Relaxed structures: Pm-3m KMnF3(100) on Pm-3m RbMnF3(100)

1 cell of KMnF3(100) on 1 of RbMnF3(100), with [01-1] along [011]; the film is strained by +1.1% and +1.1% in the plane and −0.6% along its normal. The learned potential PET-MAD placed the film on the substrate, for up to three pairs of terminations. DFT then relaxed up to 6 Å on each side of the interface, with the rest of the substrate held and the rest of the film rigid, and the same atoms of each slab alone.

The interface (60 F, 10 K, 20 Mn and 10 Rb atoms), relaxed in r2SCAN+rVV10:
100
Lattice="5.9398 0 0 0 5.9398 0 0 0 51.84" pbc="T T F"
Rb 2.974 0.003 6.849
F 5.937 0.001 6.794
Rb -0.001 2.969 6.85
F 2.97 2.969 6.795
F 1.486 1.484 8.775
F 4.454 1.485 8.775
Mn 2.968 2.968 8.755
F 1.483 4.454 8.774
F 4.457 4.453 8.776
Mn 5.939 5.938 8.755
Rb 2.969 0.001 10.796
F 2.97 2.97 10.774
Rb 5.939 2.97 10.797
F 0 5.939 10.773
Mn 0 0 12.776
F 1.485 1.485 12.776
F 4.455 1.485 12.776
Mn 2.97 2.97 12.776
F 1.485 4.455 12.776
F 4.455 4.455 12.776
F 0 0 14.876
Rb 2.97 0 14.876
Rb 0 2.97 14.876
F 2.97 2.97 14.876
Mn 0 0 16.976
F 1.485 1.485 16.976
F 4.455 1.485 16.976
Mn 2.97 2.97 16.976
F 1.485 4.455 16.976
F 4.455 4.455 16.976
F 0 0 19.076
Rb 2.97 0 19.076
Rb 0 2.97 19.076
F 2.97 2.97 19.076
Mn 0 -0.001 21.136
F 1.485 1.485 21.137
F 4.455 1.484 21.138
Mn 2.97 2.969 21.136
F 1.485 4.454 21.138
F 4.455 4.454 21.139
F 0.002 0.001 23.203
Rb 0 2.969 23.209
F 2.968 2.967 23.203
Rb 2.97 5.939 23.209
F 1.485 1.483 25.303
F 4.455 1.484 25.297
Mn 2.97 2.968 25.265
F 1.485 4.453 25.297
F 4.455 4.454 25.291
Mn 0 5.938 25.265
F 2.978 2.975 27.31
K 5.938 2.969 27.304
K 2.971 5.936 27.304
F 5.932 5.931 27.31
F 1.489 1.478 29.335
F 4.459 1.487 29.344
F 1.48 4.447 29.343
Mn 2.97 2.967 29.352
F 4.45 4.457 29.352
Mn 0 5.937 29.352
F 0.004 0.001 31.41
K 0.001 2.966 31.391
F 2.965 2.963 31.41
K 2.969 5.938 31.392
F 1.484 1.482 33.47
F 4.454 1.482 33.47
Mn 2.969 2.967 33.47
F 1.484 4.452 33.47
F 4.454 4.452 33.47
Mn -0.001 5.937 33.47
K -0.001 2.967 35.533
F 2.969 2.967 35.533
F -0.001 5.937 35.533
K 2.969 5.937 35.533
F 1.484 1.482 37.597
F 4.454 1.482 37.597
Mn 2.969 2.967 37.597
F 1.484 4.452 37.597
F 4.454 4.452 37.597
Mn -0.001 5.937 37.597
K -0.001 2.967 39.661
F 2.969 2.967 39.661
F -0.001 5.937 39.661
K 2.969 5.937 39.661
F 1.486 1.482 41.62
F 4.455 1.484 41.622
Mn 2.966 2.965 41.615
F 1.481 4.453 41.62
F 4.453 4.452 41.621
Mn 5.937 5.935 41.614
F 2.965 2.968 43.574
F 5.939 5.936 43.573
K 5.935 2.969 43.653
K 2.97 5.938 43.655
Mn 2.963 2.967 45.543
Mn 0.002 5.936 45.542
F 1.342 1.344 45.607
F 4.311 1.627 45.608
F 1.621 4.315 45.608
F 4.593 4.596 45.607

The strained slab of Pm-3m KMnF3(100) alone (30 F, 10 K and 10 Mn atoms), relaxed in r2SCAN+rVV10:
50
Lattice="5.9398 0 0 0 5.9398 0 0 0 32" pbc="T T F"
F 5.937 0.001 6.727
F 2.967 2.97 6.727
K 2.968 0 7.002
K 5.938 2.97 7.002
Mn 5.938 -0.001 8.76
F 1.483 1.485 8.841
F 4.452 1.485 8.841
Mn 2.968 2.969 8.76
F 1.483 4.454 8.841
F 4.453 4.455 8.841
F 2.968 2.969 10.826
F 5.938 5.939 10.826
K 2.968 0 10.88
K 5.938 2.97 10.88
F 1.483 1.484 12.867
F 4.452 1.484 12.867
Mn 2.968 2.969 12.867
F 1.483 4.454 12.867
F 4.452 4.454 12.867
Mn 5.938 5.939 12.867
F 2.968 2.969 14.931
K 5.938 2.969 14.931
K 2.968 5.939 14.931
F 5.938 5.939 14.931
F 1.483 1.484 16.994
F 4.452 1.484 16.994
Mn 2.968 2.969 16.994
F 1.483 4.454 16.994
F 4.452 4.454 16.994
Mn 5.938 5.939 16.994
F 2.968 2.969 19.058
K 5.938 2.969 19.058
K 2.968 5.939 19.058
F 5.938 5.939 19.058
F 1.484 1.484 21.018
F 4.453 1.486 21.02
Mn 2.964 2.968 21.012
F 1.479 4.456 21.018
F 4.451 4.455 21.019
Mn 5.935 5.938 21.012
F 2.963 2.97 22.971
F 5.937 5.939 22.971
K 2.968 0.001 23.052
K 5.934 2.971 23.051
Mn 2.962 2.969 24.94
Mn 0 5.938 24.939
F 1.34 1.346 25.004
F 4.309 1.63 25.005
F 1.619 4.317 25.005
F 4.592 4.598 25.004

The interface (60 F, 10 K, 20 Mn and 10 Rb atoms), relaxed in r2SCAN+rVV10:
100
Lattice="5.9398 0 0 0 5.9398 0 0 0 51.84" pbc="T T F"
F 4.606 1.336 6.748
F 1.64 1.644 6.749
F 4.3 4.301 6.748
F 1.327 4.615 6.747
Mn 2.978 2.962 6.858
Mn 5.931 5.936 6.857
Rb 2.966 0 8.77
Rb 0.004 2.971 8.77
F 5.935 0 8.86
F 2.972 2.969 8.862
F 1.486 1.484 10.841
F 4.451 1.486 10.842
F 1.484 4.454 10.841
F 4.456 4.455 10.842
Mn 2.969 2.968 10.856
Mn 5.937 5.938 10.856
F 0 0 12.848
Rb 2.97 0 12.848
Rb 0 2.97 12.848
F 2.97 2.97 12.848
Mn 0 0 14.947
F 1.485 1.485 14.947
F 4.455 1.485 14.947
Mn 2.97 2.97 14.947
F 1.485 4.455 14.947
F 4.455 4.455 14.947
F 0 0 17.048
Rb 2.97 0 17.048
Rb 0 2.97 17.048
F 2.97 2.97 17.048
Mn 0 0 19.148
F 1.485 1.485 19.148
F 4.455 1.485 19.148
Mn 2.97 2.97 19.148
F 1.485 4.455 19.148
F 4.455 4.455 19.148
F 0 0.001 21.204
Rb 2.97 0.001 21.2
Rb 0 2.971 21.2
F 2.97 2.971 21.204
Mn 0 0.002 23.262
F 1.485 1.487 23.259
F 4.455 1.487 23.26
Mn 2.97 2.972 23.262
F 1.485 4.457 23.259
F 4.455 4.457 23.259
F 0.001 0.002 25.325
Rb 2.971 0.003 25.328
Rb 0.001 2.973 25.328
F 2.97 2.973 25.325
Mn 0.001 0.003 27.39
F 1.486 1.488 27.418
F 4.456 1.488 27.417
Mn 2.971 2.973 27.39
F 1.486 4.458 27.419
F 4.456 4.458 27.418
F 0 0.005 29.435
K 2.973 0.003 29.429
K 0.002 2.973 29.429
F 2.974 2.972 29.435
Mn 0.003 0.003 31.486
F 1.488 1.488 31.476
F 4.458 1.488 31.477
Mn 2.973 2.973 31.486
F 1.488 4.458 31.475
F 4.458 4.458 31.476
F 0.003 0.003 33.546
K 2.973 0.003 33.546
K 0.003 2.973 33.546
F 2.973 2.973 33.546
Mn 0.003 0.003 35.61
F 1.488 1.488 35.61
F 4.458 1.488 35.61
Mn 2.973 2.973 35.61
F 1.488 4.458 35.61
F 4.458 4.458 35.61
F 0.003 0.003 37.673
K 2.973 0.003 37.673
K 0.003 2.973 37.673
F 2.973 2.973 37.673
Mn 0.003 0.003 39.737
F 1.488 1.488 39.737
F 4.458 1.488 39.737
Mn 2.973 2.973 39.737
F 1.488 4.458 39.737
F 4.458 4.458 39.737
K 2.972 0.005 41.639
K 0.001 2.973 41.641
F 0.002 0.004 41.7
F 2.974 2.971 41.7
F 1.49 1.487 43.619
F 4.458 1.49 43.621
F 1.488 4.46 43.616
F 4.459 4.458 43.617
Mn 0.002 0.002 43.679
Mn 2.972 2.971 43.679
K 2.975 0.003 45.38
K 0.008 2.977 45.38
F 0.002 0.001 45.613
F 2.967 2.978 45.613

The strained slab of Pm-3m KMnF3(100) alone (30 F, 10 K and 10 Mn atoms), relaxed in r2SCAN+rVV10:
50
Lattice="5.9398 0 0 0 5.9398 0 0 0 32" pbc="T T F"
Mn 5.938 0.008 6.78
F 1.478 1.49 6.789
F 4.451 1.494 6.787
Mn 2.966 2.977 6.78
F 1.486 4.46 6.788
F 4.454 4.464 6.786
K 2.966 0.009 8.789
F 5.937 0.005 8.814
F 2.969 2.977 8.814
K 5.939 2.979 8.788
Mn 5.939 0.006 10.878
F 1.487 1.488 10.874
F 4.456 1.493 10.876
Mn 2.969 2.976 10.878
F 1.481 4.458 10.875
F 4.452 4.463 10.877
K 2.969 0.006 12.94
F 5.939 0.006 12.94
F 2.969 2.976 12.94
K 5.939 2.976 12.94
Mn 5.939 0.006 15.004
F 1.484 1.491 15.004
F 4.454 1.491 15.004
Mn 2.969 2.976 15.004
F 1.484 4.461 15.004
F 4.454 4.461 15.004
K 2.969 0.006 17.067
F 5.939 0.006 17.067
F 2.969 2.976 17.067
K 5.939 2.976 17.067
Mn 5.939 0.006 19.131
F 1.484 1.491 19.131
F 4.454 1.491 19.131
Mn 2.969 2.976 19.131
F 1.484 4.461 19.131
F 4.454 4.461 19.131
K 2.968 0.008 21.033
K 5.937 2.976 21.035
F 5.938 0.007 21.094
F 2.97 2.974 21.094
F 1.486 1.49 23.013
F 4.454 1.493 23.015
F 1.484 4.462 23.011
F 4.455 4.461 23.011
Mn 5.938 0.004 23.073
Mn 2.968 2.974 23.073
K 2.971 0.006 24.774
K 0.004 2.98 24.774
F 5.938 0.003 25.007
F 2.963 2.98 25.007

The interface (60 F, 10 K, 20 Mn and 10 Rb atoms), relaxed in r2SCAN+rVV10:
100
Lattice="5.9398 0 0 0 5.9398 0 0 0 51.84" pbc="T T F"
F 5.937 0.001 6.728
F 2.97 2.969 6.73
Rb 2.974 0.003 6.784
Rb -0.001 2.969 6.785
F 1.486 1.484 8.709
F 4.454 1.485 8.71
Mn 2.968 2.968 8.69
F 1.483 4.454 8.708
F 4.457 4.453 8.71
Mn 5.939 5.938 8.69
Rb 2.969 0.001 10.73
F 2.97 2.97 10.708
Rb 5.939 2.97 10.732
F 0 5.939 10.707
Mn 0 0 12.711
F 1.485 1.485 12.711
F 4.455 1.485 12.711
Mn 2.97 2.97 12.711
F 1.485 4.455 12.711
F 4.455 4.455 12.711
F 0 0 14.811
Rb 2.97 0 14.811
Rb 0 2.97 14.811
F 2.97 2.97 14.811
Mn 0 0 16.911
F 1.485 1.485 16.911
F 4.455 1.485 16.911
Mn 2.97 2.97 16.911
F 1.485 4.455 16.911
F 4.455 4.455 16.911
F 0 0 19.011
Rb 2.97 0 19.011
Rb 0 2.97 19.011
F 2.97 2.97 19.011
F 1.488 1.486 21.109
F 4.457 1.482 21.125
Mn 2.975 2.969 21.113
F 1.491 4.455 21.122
F 4.461 4.454 21.108
Mn 0.005 5.939 21.112
Rb 0.015 2.966 23.232
F 2.981 2.974 23.216
F 0.012 5.939 23.216
Rb 2.985 5.935 23.233
F 1.507 1.478 25.163
F 4.478 4.448 25.164
Mn 0.023 0 25.301
Mn 2.993 2.97 25.302
F 4.464 1.472 25.51
F 1.495 4.442 25.511
F 2.94 2.956 27.487
F 5.909 5.925 27.485
Mn 4.408 1.455 27.696
Mn 1.437 4.426 27.696
F 5.892 2.948 27.9
F 2.921 5.92 27.9
F 4.426 1.446 29.746
K 1.444 1.463 29.728
F 1.455 4.416 29.746
K 4.406 4.427 29.731
Mn 4.422 1.455 31.814
F 2.926 2.928 31.798
F 5.895 2.953 31.826
Mn 1.451 4.426 31.814
F 2.951 5.896 31.825
F 5.921 5.924 31.805
K 1.452 1.457 33.876
F 4.421 1.457 33.876
F 1.452 4.427 33.876
K 4.421 4.427 33.876
Mn 4.421 1.457 35.94
F 2.937 2.942 35.94
F 5.906 2.942 35.94
Mn 1.452 4.427 35.94
F 2.937 5.912 35.94
F 5.906 5.912 35.94
K 1.452 1.457 38.003
F 4.421 1.457 38.003
F 1.452 4.427 38.003
K 4.421 4.427 38.003
Mn 4.421 1.457 40.067
F 2.937 2.942 40.067
F 5.906 2.942 40.067
Mn 1.452 4.427 40.067
F 2.937 5.912 40.067
F 5.906 5.912 40.067
K 1.451 1.458 41.969
F 4.421 1.458 42.029
F 1.453 4.425 42.029
K 4.419 4.427 41.971
F 5.908 2.941 43.949
F 2.938 5.912 43.947
F 5.907 5.913 43.946
Mn 4.42 1.455 44.009
F 2.937 2.943 43.95
Mn 1.45 4.425 44.009
K 1.454 1.456 45.709
K 4.426 4.431 45.71
F 4.42 1.454 45.943
F 1.446 4.431 45.943
